Relaxed structures: In0.75Ga0.25As0.4375P0.5625/In0.8125Al0.1875As0.9375P0.0625 on InP(001)

Each layer is strained to the substrate's lattice, and an alloy is one quasirandom cell.

A superlattice of the two layers (Al4As34Ga6In38P14), relaxed in r2SCAN:
96
Lattice="8.3226 0 0 0 8.3226 0 0 0 35.8208" pbc="T T T"
In 4.192 4.188 0.815
In 8.287 4.209 0.821
In 0.003 8.279 0.751
In 4.155 8.302 0.822
As 2.081 4.235 2.349
P 6.237 4.258 2.317
As 2.051 8.243 2.383
As 6.268 8.235 2.361
Ga 6.217 6.171 3.715
In 6.269 2.153 3.759
Ga 2.106 6.218 3.771
In 2.043 2.098 3.865
P 4.179 6.218 5.005
As 8.304 6.132 5.112
P 4.196 2.088 5.204
P 8.274 2.197 5.326
In 4.233 8.26 6.537
In 4.181 4.209 6.589
In 8.25 8.305 6.609
Ga 8.294 4.179 6.652
P 1.993 4.171 7.94
As 2.103 0.003 8.029
P 6.32 4.264 8.033
P 6.217 8.216 8.122
Ga 6.22 6.22 9.423
In 6.225 2.099 9.454
In 2.101 2.156 9.5
In 2.104 6.178 9.482
P 4.285 6.201 10.817
As 8.206 6.236 10.872
P 4.181 2.112 10.963
As 8.308 2.085 11.037
In 4.196 8.271 12.324
In 4.242 4.207 12.407
In 8.249 4.227 12.519
In 8.302 8.256 12.515
As 2.116 4.266 13.934
P 6.209 4.253 14.013
As 2.151 8.21 13.972
As 6.179 8.229 14.03
In 2.113 2.098 15.407
In 6.213 2.136 15.435
Ga 2.168 6.213 15.403
Ga 6.161 6.177 15.394
As 0.003 6.226 16.666
P 0.01 2.086 16.831
P 4.164 6.128 16.767
P 4.154 2.19 16.924
Al 4.154 4.189 18.209
In 4.168 8.285 18.19
In 0.017 4.164 18.285
In 8.321 8.314 18.252
As 2.218 4.182 19.72
As 6.116 4.18 19.685
As 2.111 8.31 19.774
As 6.217 8.311 19.78
In 2.162 2.09 21.305
In 6.169 2.109 21.287
In 2.153 6.238 21.337
In 6.178 6.219 21.316
As 8.319 2.081 22.759
As 8.318 6.245 22.788
As 4.175 2.073 22.995
As 4.176 6.253 23.008
In 0.003 4.155 24.315
Al 4.167 4.161 24.322
Al 4.21 0.004 24.37
In 8.277 0.009 24.353
As 2.19 0.001 25.769
P 6.128 0.002 25.773
As 2.187 4.163 25.75
As 6.142 4.163 25.754
In 2.14 2.093 27.332
In 6.177 2.054 27.292
In 2.14 6.232 27.337
In 6.178 6.271 27.298
As 8.31 2.072 28.791
As 8.31 6.254 28.804
As 4.171 2.173 28.968
As 4.171 6.154 28.982
In 0.003 0.008 30.379
In 4.155 0.01 30.434
Al 4.17 4.155 30.411
In 8.305 4.157 30.36
As 2.166 4.147 31.836
As 6.148 4.147 31.862
As 2.062 0.018 31.974
As 6.257 0.016 31.959
In 2.086 2.124 33.511
In 6.234 2.105 33.508
In 2.098 6.203 33.454
In 6.219 6.22 33.457
As 4.158 6.242 35.042
As 8.32 6.211 34.989
As 4.163 2.085 35.098
As 8.318 2.112 35.084
